Relaxed structures from a DFT study of atomic H adsorbed on Al/Ni-terminated NiAl(110) precovered with 5.3 CH3 per nm²

They can include metastable forms and reference structures, such as a clean host or a free molecule. Learned potentials proposed many of the starting structures, and made any amorphous part.

A slab (Al32C5H16Ni32), relaxed in rev-vdW-DF2 with the first 32 atoms held:
85
Lattice="9.9787 0 0 -3.3262 9.408 0 0 0 22.5" pbc="T T F"
Ni 0 0 6
Al 2.495 0 6
Ni 4.989 0 6
Al 7.484 0 6
Al -0.832 2.352 6
Ni 1.663 2.352 6
Al 4.158 2.352 6
Ni 6.652 2.352 6
Ni -1.663 4.704 6
Al 0.832 4.704 6
Ni 3.326 4.704 6
Al 5.821 4.704 6
Al -2.495 7.056 6
Ni 0 7.056 6
Al 2.495 7.056 6
Ni 4.989 7.056 6
Al 0.832 1.176 8.037
Ni 3.326 1.176 8.037
Al 5.821 1.176 8.037
Ni 8.316 1.176 8.037
Ni 0 3.528 8.037
Al 2.495 3.528 8.037
Ni 4.989 3.528 8.037
Al 7.484 3.528 8.037
Al -0.832 5.88 8.037
Ni 1.663 5.88 8.037
Al 4.158 5.88 8.037
Ni 6.653 5.88 8.037
Ni -1.663 8.232 8.037
Al 0.832 8.232 8.037
Ni 3.326 8.232 8.037
Al 5.821 8.232 8.037
Al -0.79 2.349 9.994
Ni 1.698 2.345 10.047
Ni -1.644 4.683 10.019
Al 0.849 4.692 10.05
Ni 3.337 4.683 10.016
Al 5.837 4.688 10.006
Al 2.493 7.024 9.971
Ni 0.017 7.06 10.03
Al -0.815 9.399 10.008
Ni 5.016 0 10.127
Al 4.196 2.337 10.114
Ni 6.677 2.314 10.134
Al -2.49 7.044 10.101
Ni 5.014 7.065 10.122
Ni 6.665 9.367 10.133
Al 4.186 9.403 10.158
Ni 3.213 8.048 11.933
Ni 3.276 1.129 12.006
Al 0.854 1.212 12.04
Ni 8.439 1.35 11.982
Ni 0.025 3.56 12
Ni 5.032 3.595 12.016
Al 7.509 3.57 12.04
Al 4.132 5.834 12.024
Ni 6.623 5.811 12
Ni 1.679 5.872 12.003
Ni -1.622 8.274 11.999
Al 2.545 3.527 12.123
Al -0.812 5.871 12.062
Al 0.803 8.201 12.076
Al 5.883 1.136 12.307
Al 5.797 8.21 12.332
H 2.244 7.153 12.979
C -0.29 1.959 13.715
C 6.419 4.357 13.723
C -0.345 8.992 13.719
H -1.329 8.589 14.046
H 3.028 0.64 14.063
H 8.716 1.567 14.073
H -0.2 3.006 14.073
H 5.454 3.941 14.084
H 6.473 5.407 14.079
C 5.898 1.054 14.348
H 0.474 1.389 14.286
H 7.203 3.818 14.294
H 0.408 8.449 14.326
C 5.627 8.168 14.365
H 5.909 0.012 14.703
H 5.315 7.165 14.7
H 4.875 8.879 14.734
H 5.006 1.552 14.76
H 6.78 1.553 14.778
H 6.587 8.395 14.858

A slab (Al32C5H16Ni32), relaxed in rev-vdW-DF2 with the first 32 atoms held:
85
Lattice="9.9787 0 0 -3.3262 9.408 0 0 0 22.5" pbc="T T F"
Ni 0 0 6
Al 2.495 0 6
Ni 4.989 0 6
Al 7.484 0 6
Al -0.832 2.352 6
Ni 1.663 2.352 6
Al 4.158 2.352 6
Ni 6.652 2.352 6
Ni -1.663 4.704 6
Al 0.832 4.704 6
Ni 3.326 4.704 6
Al 5.821 4.704 6
Al -2.495 7.056 6
Ni 0 7.056 6
Al 2.495 7.056 6
Ni 4.989 7.056 6
Al 0.832 1.176 8.037
Ni 3.326 1.176 8.037
Al 5.821 1.176 8.037
Ni 8.316 1.176 8.037
Ni 0 3.528 8.037
Al 2.495 3.528 8.037
Ni 4.989 3.528 8.037
Al 7.484 3.528 8.037
Al -0.832 5.88 8.037
Ni 1.663 5.88 8.037
Al 4.158 5.88 8.037
Ni 6.653 5.88 8.037
Ni -1.663 8.232 8.037
Al 0.832 8.232 8.037
Ni 3.326 8.232 8.037
Al 5.821 8.232 8.037
Ni 0.05 0.013 10.029
Al 2.513 0.005 9.974
Ni -1.641 4.691 10.043
Al 0.853 4.702 9.995
Al 5.835 4.673 10.009
Al 7.485 7.044 10.025
Ni 0.005 7.064 10.022
Ni 1.679 9.389 10.022
Al -0.796 2.332 10.066
Al 4.194 2.346 10.142
Ni 6.705 2.304 10.067
Al 2.519 7.024 10.097
Ni 4.979 6.986 10.081
Al 4.184 9.379 10.09
Ni 1.705 2.386 10.181
Ni 3.33 4.658 10.243
Ni -1.603 8.261 11.947
Ni 3.28 0.972 11.977
Al 7.554 3.483 12.048
Ni 0.047 3.614 11.962
Ni 5.16 3.636 12.033
Ni 1.555 5.766 11.987
Ni 6.683 5.851 11.961
Al 5.91 8.192 11.996
Al 5.822 1.141 12.1
Ni 8.384 1.149 12.108
Al 0.777 1.181 12.135
Al -0.869 5.945 12.053
Al 0.908 8.174 12.053
Ni 3.385 8.243 12.076
Al 4.124 5.918 12.222
Al 2.633 3.413 12.39
H 2.25 0.086 12.98
C 6.421 4.295 13.725
C 0.255 5.056 13.683
C 9.368 1.014 13.985
H 0.16 3.996 14.01
H 6.502 5.354 14.048
C 3.849 6.885 14.037
H 5.463 3.904 14.13
H 1.213 5.423 14.104
H 3.478 7.944 14.077
H -0.534 5.606 14.238
H 0.429 1.231 14.319
H 7.211 3.754 14.288
H 9.135 0.042 14.446
C 2.811 3.187 14.414
H 8.762 1.792 14.473
H 3.521 2.373 14.626
H 3.115 6.314 14.626
H 4.811 6.892 14.578
H 1.859 2.928 14.906
H 3.193 4.101 14.898

A slab (Al32C5H16Ni32), relaxed in rev-vdW-DF2 with the first 32 atoms held:
85
Lattice="9.9787 0 0 -3.3262 9.408 0 0 0 22.5" pbc="T T F"
Ni 0 0 6
Al 2.495 0 6
Ni 4.989 0 6
Al 7.484 0 6
Al -0.832 2.352 6
Ni 1.663 2.352 6
Al 4.158 2.352 6
Ni 6.652 2.352 6
Ni -1.663 4.704 6
Al 0.832 4.704 6
Ni 3.326 4.704 6
Al 5.821 4.704 6
Al -2.495 7.056 6
Ni 0 7.056 6
Al 2.495 7.056 6
Ni 4.989 7.056 6
Al 0.832 1.176 8.037
Ni 3.326 1.176 8.037
Al 5.821 1.176 8.037
Ni 8.316 1.176 8.037
Ni 0 3.528 8.037
Al 2.495 3.528 8.037
Ni 4.989 3.528 8.037
Al 7.484 3.528 8.037
Al -0.832 5.88 8.037
Ni 1.663 5.88 8.037
Al 4.158 5.88 8.037
Ni 6.653 5.88 8.037
Ni -1.663 8.232 8.037
Al 0.832 8.232 8.037
Ni 3.326 8.232 8.037
Al 5.821 8.232 8.037
Al 7.513 0.002 9.971
Al -0.8 2.343 10.047
Ni 6.677 2.347 10.02
Al 0.848 4.682 10.012
Al 5.813 4.707 10.018
Ni 8.314 4.688 10.037
Ni 0 7.054 10.033
Ni -3.31 9.398 10.027
Al -0.825 9.398 10.004
Ni 1.684 9.397 10.019
Al 4.161 2.363 10.139
Al 2.51 7.014 10.115
Ni 4.967 7.023 10.142
Al 7.479 7.053 10.056
Ni 1.721 2.37 10.157
Ni 3.332 4.688 10.311
Ni 3.4 8.43 11.937
Ni 3.253 0.966 12.014
Ni 8.279 1.124 11.986
Al 5.763 1.238 12.035
Ni 0.005 3.537 11.987
Ni 5.146 3.657 12.028
Ni 1.522 5.747 12.011
Al -0.884 5.896 12.027
Ni 6.661 5.853 11.993
Al 0.936 8.168 12.039
Ni -1.634 8.254 12.016
Al 0.747 1.192 12.074
Al 7.551 3.461 12.07
Al 5.909 8.211 12.087
Al 2.607 3.407 12.398
Al 4.057 5.992 12.374
H 4.436 9.258 12.973
C 6.408 4.308 13.706
C 0.257 5.168 13.707
C -0.233 8.954 13.708
H 6.49 5.37 14.031
H 3.161 0.564 14.137
H 5.45 3.927 14.116
H 0.184 4.121 14.067
H 1.223 5.568 14.083
H -1.202 8.525 14.053
H 0.55 8.369 14.238
H 7.199 3.765 14.266
H -0.527 5.727 14.26
C 2.665 3.113 14.421
C 4.004 6.404 14.374
H 3.09 6.96 14.637
H 1.868 2.418 14.735
H 3.628 2.675 14.728
H 4.857 7.038 14.669
H 2.529 4.046 14.987
H 4.037 5.491 14.986

A slab (Al32C5H16Ni32), relaxed in rev-vdW-DF2 with the first 32 atoms held:
85
Lattice="9.9787 0 0 -3.3262 9.408 0 0 0 22.5" pbc="T T F"
Ni 0 0 6
Al 2.495 0 6
Ni 4.989 0 6
Al 7.484 0 6
Al -0.832 2.352 6
Ni 1.663 2.352 6
Al 4.158 2.352 6
Ni 6.652 2.352 6
Ni -1.663 4.704 6
Al 0.832 4.704 6
Ni 3.326 4.704 6
Al 5.821 4.704 6
Al -2.495 7.056 6
Ni 0 7.056 6
Al 2.495 7.056 6
Ni 4.989 7.056 6
Al 0.832 1.176 8.037
Ni 3.326 1.176 8.037
Al 5.821 1.176 8.037
Ni 8.316 1.176 8.037
Ni 0 3.528 8.037
Al 2.495 3.528 8.037
Ni 4.989 3.528 8.037
Al 7.484 3.528 8.037
Al -0.832 5.88 8.037
Ni 1.663 5.88 8.037
Al 4.158 5.88 8.037
Ni 6.653 5.88 8.037
Ni -1.663 8.232 8.037
Al 0.832 8.232 8.037
Ni 3.326 8.232 8.037
Al 5.821 8.232 8.037
Ni 0.022 0.015 10.022
Al 4.174 2.338 10.043
Al 9.129 2.361 10.028
Ni 3.317 4.696 10.046
Ni 0.011 7.048 10.016
Al 2.509 7.042 9.998
Al -2.471 7.064 10.003
Ni 5 7.059 10.001
Al -0.817 9.383 9.973
Ni 5.035 0.02 10.14
Al 7.492 0.017 10.136
Ni 1.673 2.331 10.064
Al 0.825 4.703 10.073
Al 5.831 4.666 10.106
Ni 8.299 4.67 10.13
Ni 6.651 2.348 10.329
Ni 3.258 1.051 11.922
Ni 6.727 6.031 11.922
Ni 8.423 1.275 12.037
Ni 4.845 3.434 12.038
Ni 0.011 3.518 11.999
Ni 1.7 5.905 12.005
Al 4.263 5.854 12.019
Ni 3.287 8.069 11.993
Al 0.813 8.19 12.025
Ni -1.632 8.251 11.986
Al 0.833 1.16 12.062
Al 2.462 3.529 12.102
Al -0.784 5.899 12.123
Al 5.831 8.255 12.063
Al 5.87 1.082 12.396
Al 7.395 3.644 12.373
H 2.299 0.109 12.945
C -0.277 1.918 13.73
C 3.125 6.636 13.692
C 3.621 3.247 13.868
H 8.717 1.556 14.099
H -0.187 2.974 14.06
H 4.681 3.506 14.091
H 2.16 6.211 14.051
H 3.182 7.668 14.09
H 3.917 6.08 14.237
H 0.48 1.355 14.312
H 3.442 2.257 14.307
C 5.829 0.769 14.415
H 3.02 3.986 14.427
C 7.322 4.067 14.37
H 6.549 4.822 14.583
H 5.038 0.05 14.688
H 8.279 4.488 14.719
H 6.79 0.36 14.767
H 5.633 1.693 14.977
H 7.105 3.17 14.97

A slab (Al32C5H16Ni32), relaxed in rev-vdW-DF2 with the first 32 atoms held:
85
Lattice="9.9787 0 0 -3.3262 9.408 0 0 0 22.5" pbc="T T F"
Ni 0 0 6
Al 2.495 0 6
Ni 4.989 0 6
Al 7.484 0 6
Al -0.832 2.352 6
Ni 1.663 2.352 6
Al 4.158 2.352 6
Ni 6.652 2.352 6
Ni -1.663 4.704 6
Al 0.832 4.704 6
Ni 3.326 4.704 6
Al 5.821 4.704 6
Al -2.495 7.056 6
Ni 0 7.056 6
Al 2.495 7.056 6
Ni 4.989 7.056 6
Al 0.832 1.176 8.037
Ni 3.326 1.176 8.037
Al 5.821 1.176 8.037
Ni 8.316 1.176 8.037
Ni 0 3.528 8.037
Al 2.495 3.528 8.037
Ni 4.989 3.528 8.037
Al 7.484 3.528 8.037
Al -0.832 5.88 8.037
Ni 1.663 5.88 8.037
Al 4.158 5.88 8.037
Ni 6.653 5.88 8.037
Ni -1.663 8.232 8.037
Al 0.832 8.232 8.037
Ni 3.326 8.232 8.037
Al 5.821 8.232 8.037
Ni -0.003 0.01 10.025
Al 4.192 2.346 10.001
Ni 6.653 2.315 10.023
Al -0.819 2.354 10.034
Al 0.835 4.705 10.018
Ni 3.348 4.681 10.039
Ni 4.992 7.042 10.012
Al 4.168 9.392 9.972
Ni 1.702 2.33 10.075
Ni -1.628 4.722 10.082
Al 5.843 4.7 10.068
Al -2.467 7.048 10.101
Al 2.482 7.028 10.135
Al -0.803 9.404 10.074
Ni 1.668 9.365 10.146
Ni 0.004 7.074 10.276
Ni 8.312 1.113 11.952
Ni 3.418 1.292 11.979
Ni 0.006 3.479 11.968
Al 2.497 3.533 12.049
Ni 4.989 3.516 12.013
Al 7.52 3.451 12.041
Ni 1.579 5.72 12.041
Al 5.88 8.167 12.011
Ni 3.488 8.32 11.966
Al 0.813 1.165 12.116
Al 5.858 1.19 12.075
Ni 6.607 5.784 12.07
Al 4.158 5.892 12.093
Ni -1.655 8.39 12.053
Al -0.918 5.88 12.219
Al 0.908 8.184 12.367
H 7.348 0.159 12.976
C 4.672 1.986 13.709
C 1.446 4.357 13.758
C -2.118 9.23 13.933
C -1.898 5.817 14.038
H 3.689 1.593 14.054
H 4.738 3.041 14.054
H 0.487 3.908 14.086
H 1.476 5.397 14.146
H 6.964 5.889 14.088
H 0.955 0.858 14.263
H 5.432 1.437 14.302
H 2.238 3.82 14.32
C 1.193 8.081 14.388
H -2.914 8.623 14.395
H -1.165 9.01 14.432
H -1.638 4.886 14.566
H -1.535 6.679 14.617
H 2.246 7.855 14.614
H 0.578 7.274 14.819
H 0.931 9.009 14.919

A slab (Al32C5H15Ni32), relaxed in rev-vdW-DF2 with the first 32 atoms held:
84
Lattice="9.9787 0 0 -3.3262 9.408 0 0 0 22.5" pbc="T T F"
Ni 0 0 6
Al 2.495 0 6
Ni 4.989 0 6
Al 7.484 0 6
Al -0.832 2.352 6
Ni 1.663 2.352 6
Al 4.158 2.352 6
Ni 6.652 2.352 6
Ni -1.663 4.704 6
Al 0.832 4.704 6
Ni 3.326 4.704 6
Al 5.821 4.704 6
Al -2.495 7.056 6
Ni 0 7.056 6
Al 2.495 7.056 6
Ni 4.989 7.056 6
Al 0.832 1.176 8.037
Ni 3.326 1.176 8.037
Al 5.821 1.176 8.037
Ni 8.316 1.176 8.037
Ni 0 3.528 8.037
Al 2.495 3.528 8.037
Ni 4.989 3.528 8.037
Al 7.484 3.528 8.037
Al -0.832 5.88 8.037
Ni 1.663 5.88 8.037
Al 4.158 5.88 8.037
Ni 6.653 5.88 8.037
Ni -1.663 8.232 8.037
Al 0.832 8.232 8.037
Ni 3.326 8.232 8.037
Al 5.821 8.232 8.037
Al 7.505 0.002 9.993
Al -0.802 2.349 10.039
Ni 6.668 2.358 10.011
Al 0.848 4.688 10.011
Al 5.812 4.708 10.02
Ni 8.316 4.692 10.034
Ni -0.004 7.055 10.027
Ni -3.303 9.405 10.015
Al -0.83 9.401 10.005
Ni 1.662 9.405 10.006
Al 2.504 7.015 10.097
Ni 4.965 7.014 10.128
Al 7.465 7.063 10.066
Ni 1.72 2.375 10.157
Al 4.169 2.358 10.151
Ni 3.331 4.689 10.309
Ni 8.296 1.151 11.947
Ni 3.378 8.367 11.913
Ni 3.252 0.978 12.009
Ni 0.003 3.552 11.979
Ni 5.141 3.648 12.025
Ni 1.528 5.769 12.004
Al -0.891 5.908 12.024
Ni 6.652 5.858 11.993
Al 0.925 8.181 12.032
Ni -1.648 8.266 12.014
Al 0.737 1.197 12.076
Al 5.816 1.198 12.07
Al 7.547 3.463 12.067
Al 5.855 8.251 12.115
Al 2.602 3.413 12.397
Al 4.063 5.992 12.385
C 6.408 4.306 13.7
C 0.251 5.19 13.702
C -0.251 8.962 13.697
H 6.486 5.367 14.028
H -1.222 8.543 14.047
H 3.151 0.575 14.122
H 5.449 3.921 14.106
H 0.179 4.144 14.063
H 1.22 5.589 14.073
H 0.529 8.375 14.229
H 7.197 3.764 14.262
H -0.529 5.752 14.258
C 2.644 3.119 14.42
C 4.002 6.39 14.388
H 3.1 6.969 14.643
H 1.852 2.415 14.726
H 3.61 2.691 14.735
H 4.868 7 14.693
H 2.492 4.05 14.985
H 4.005 5.471 14.994
